Relaxed surfaces of CsSb4O6Cl (P6/mmm)

Miller indices refer to the conventional cell with roughly a = 5.7 Å, c = 9.4 Å. A slab's termination, or an adsorbate's site, needn't be the most stable one. Unless it was free, the lattice is the bulk crystal's, which may come from another functional.

A (0001) slab (4 Cl, 4 Cs, 24 O and 16 Sb atoms), relaxed in r2SCAN+rVV10 with the first 26 atoms held:
48
Lattice="5.7815 0 0 0 10.0139 0 0 0 35.4872" pbc="T T F"
Cs 0 0 12.967
Cs 2.891 5.007 12.967
O 2.891 0 14.721
O 1.445 2.503 14.721
O 4.336 2.503 14.721
O 0 5.007 14.721
O 1.445 7.51 14.721
O 4.336 7.51 14.721
Sb 2.891 1.669 15.802
Sb 0 3.338 15.802
Sb 0 6.676 15.802
Sb 2.891 8.345 15.802
Cl 0 0 17.744
Cl 2.891 5.007 17.744
Sb 2.891 1.669 19.685
Sb 0 3.338 19.685
Sb 0 6.676 19.685
Sb 2.891 8.345 19.685
O 2.891 0 20.766
O 1.445 2.503 20.766
O 4.336 2.503 20.766
O 0 5.007 20.766
O 1.445 7.51 20.766
O 4.336 7.51 20.766
Cs 0 0 22.52
Cs 2.891 5.007 22.52
Cl 0 0 9.394
Sb 0 3.274 10.107
Sb 0 6.74 10.107
Sb 2.891 1.619 10.167
Sb 2.891 8.395 10.167
O 0 5.007 11.055
O 1.478 2.567 11.185
O 4.303 2.567 11.185
O 1.478 7.447 11.185
O 4.303 7.447 11.185
O 2.891 0 11.288
O 0 5.007 24.199
O 1.412 2.44 24.302
O 4.369 2.44 24.302
O 1.412 7.573 24.302
O 4.369 7.573 24.302
O 2.891 0 24.432
Sb 0 3.388 25.32
Sb 0 6.626 25.32
Sb 2.891 1.733 25.381
Sb 2.891 8.28 25.381
Cl 2.891 5.007 26.094

A (0001) slab (6 Cl, 6 Cs, 36 O and 24 Sb atoms), relaxed in r2SCAN+rVV10 with the first 26 atoms held:
72
Lattice="5.7815 0 0 0 10.0139 0 0 0 45.0408" pbc="T T F"
Cl 0 0 17.744
Cl 2.891 5.007 17.744
Sb 2.891 1.669 19.685
Sb 0 3.338 19.685
Sb 0 6.676 19.685
Sb 2.891 8.345 19.685
O 2.891 0 20.766
O 1.445 2.503 20.766
O 4.336 2.503 20.766
O 0 5.007 20.766
O 1.445 7.51 20.766
O 4.336 7.51 20.766
Cs 0 0 22.52
Cs 2.891 5.007 22.52
O 2.891 0 24.275
O 1.445 2.503 24.275
O 4.336 2.503 24.275
O 0 5.007 24.275
O 1.445 7.51 24.275
O 4.336 7.51 24.275
Sb 2.891 1.669 25.355
Sb 0 3.338 25.355
Sb 0 6.676 25.355
Sb 2.891 8.345 25.355
Cl 0 0 27.297
Cl 2.891 5.007 27.297
Cl 0 0 9.409
Sb 0 3.276 10.13
Sb 0 6.737 10.13
Sb 2.891 1.62 10.185
Sb 2.891 8.394 10.185
O 0 5.007 11.084
O 1.478 2.565 11.206
O 4.303 2.565 11.206
O 1.478 7.449 11.206
O 4.303 7.449 11.206
O 2.891 0 11.304
Cs 0 0 12.977
Cs 2.891 5.007 13.009
O 2.891 0 14.738
O 1.446 2.505 14.736
O 4.335 2.505 14.736
O 0 5.007 14.734
O 1.446 7.509 14.736
O 4.335 7.509 14.736
Sb 2.891 1.669 15.789
Sb 0 3.338 15.788
Sb 0 6.676 15.788
Sb 2.891 8.345 15.789
Sb 2.891 1.669 29.252
Sb 0 3.338 29.251
Sb 0 6.676 29.251
Sb 2.891 8.345 29.252
O 2.891 0 30.307
O 1.445 2.502 30.305
O 4.337 2.502 30.305
O 0 5.007 30.303
O 1.445 7.512 30.305
O 4.337 7.512 30.305
Cs 0 0 32.032
Cs 2.891 5.007 32.064
O 0 5.007 33.737
O 1.413 2.442 33.835
O 4.369 2.442 33.835
O 1.413 7.572 33.835
O 4.369 7.572 33.835
O 2.891 0 33.957
Sb 2.891 1.731 34.911
Sb 0 3.387 34.856
Sb 0 6.627 34.856
Sb 2.891 8.283 34.911
Cl 2.891 5.007 35.631
